Relaxed structures: P4/nmm LaSF(001) on Pm-3m SrTiO3(100)

1 cell of LaSF(001) on 1 of SrTiO3(100), with [010] along [010]; the film is strained by −3.4% and −3.4% in the plane and +3.8% along its normal. The learned potential PET-MAD placed the film on the substrate, for up to three pairs of terminations. DFT then relaxed up to 6 Å on each side of the interface, with the rest of the substrate held and the rest of the film rigid, and the same atoms of each slab alone.

The interface (6 F, 6 La, 15 O, 6 S, 5 Sr and 5 Ti atoms), relaxed in r2SCAN+rVV10:
43
Lattice="3.902 0 0 0 3.902 0 0 0 53.76" pbc="T T F"
O 1.948 1.948 7.097
Sr 0.004 0.002 7.305
O 3.901 1.949 9.043
Ti 1.952 1.952 8.997
O 1.95 3.9 9.042
O 1.95 1.949 11.008
Sr 0.002 0.001 11.051
O 1.951 0 12.944
O 0 1.951 12.944
Ti 1.951 1.951 12.944
Sr 0 0 14.895
O 1.951 1.951 14.895
O 1.951 0 16.846
O 0 1.951 16.846
Ti 1.951 1.951 16.846
Sr 0 0 18.797
O 1.951 1.951 18.797
O 1.96 0.01 20.739
Ti 1.927 1.927 20.73
O 0.01 1.961 20.739
O 1.971 1.972 22.691
Sr 3.871 3.87 22.763
O 1.971 0.034 24.618
Ti 1.883 1.882 24.565
O 0.033 1.972 24.619
S 2.003 2.007 27.174
La 0.053 0.057 27.962
F 2.003 0.055 29.625
F 0.051 2.007 29.626
La 2.003 2.007 31.27
S 0.052 0.057 32.167
S 2.003 2.007 34.282
La 0.052 0.057 35.18
F 2.003 0.057 36.82
F 0.052 2.008 36.823
La 2.003 2.007 38.464
S 0.052 0.057 39.361
S 2.003 2.007 41.476
La 0.05 0.054 42.374
F 2.007 0.056 44.027
F 0.052 2.006 44.029
La 2 2.008 45.694
S 0.049 0.061 46.664

The strained slab of P4/nmm LaSF(001) alone (6 F, 6 La and 6 S atoms), relaxed in r2SCAN+rVV10:
18
Lattice="3.902 0 0 0 3.902 0 0 0 33.6" pbc="T T F"
S 2.008 2.018 6.978
La 0.057 0.067 7.955
F 2.008 0.066 9.601
F 0.057 2.018 9.601
La 2.008 2.018 11.248
S 0.057 0.067 12.147
S 2.007 2.017 14.262
La 0.056 0.066 15.16
F 2.008 0.066 16.8
F 0.057 2.018 16.803
La 2.007 2.017 18.444
S 0.057 0.067 19.34
S 2.007 2.017 21.456
La 0.055 0.064 22.354
F 2.012 0.066 24.007
F 0.056 2.016 24.009
La 2.005 2.017 25.674
S 0.054 0.071 26.644

The interface (6 F, 6 La, 15 O, 6 S, 5 Sr and 5 Ti atoms), relaxed in r2SCAN+rVV10:
43
Lattice="3.902 0 0 0 3.902 0 0 0 53.76" pbc="T T F"
O 1.989 0.034 6.969
O 0.046 1.979 6.975
Ti 1.89 1.905 7.063
Sr 3.867 3.886 8.803
O 1.97 1.957 8.903
O 1.979 0.001 10.854
Ti 1.908 1.948 10.871
O 0.022 1.952 10.853
Sr 0 0 12.793
O 1.951 1.951 12.793
O 1.951 0 14.744
O 0 1.951 14.744
Ti 1.951 1.951 14.744
Sr 0 0 16.695
O 1.951 1.951 16.695
O 1.951 0 18.646
O 0 1.951 18.646
Ti 1.951 1.951 18.646
Sr 0 0 20.547
O 1.952 1.951 20.593
O 1.952 0.001 22.539
O 0.001 1.952 22.539
Ti 1.951 1.952 22.595
Sr 0.001 0.001 24.249
O 1.954 1.952 24.532
S 0.008 0.003 27.13
La 1.959 1.954 27.926
F 1.958 0.003 29.594
F 0.009 1.957 29.594
La 0.007 0.005 31.237
S 1.959 1.957 32.139
S 0.007 0.005 34.254
La 1.958 1.956 35.152
F 1.959 0.005 36.795
F 0.008 1.956 36.792
La 0.007 0.005 38.435
S 1.959 1.957 39.332
S 0.007 0.005 41.448
La 1.957 1.954 42.346
F 1.958 0.004 44.001
F 0.012 1.955 43.999
La 0.004 0.005 45.666
S 1.956 1.961 46.636
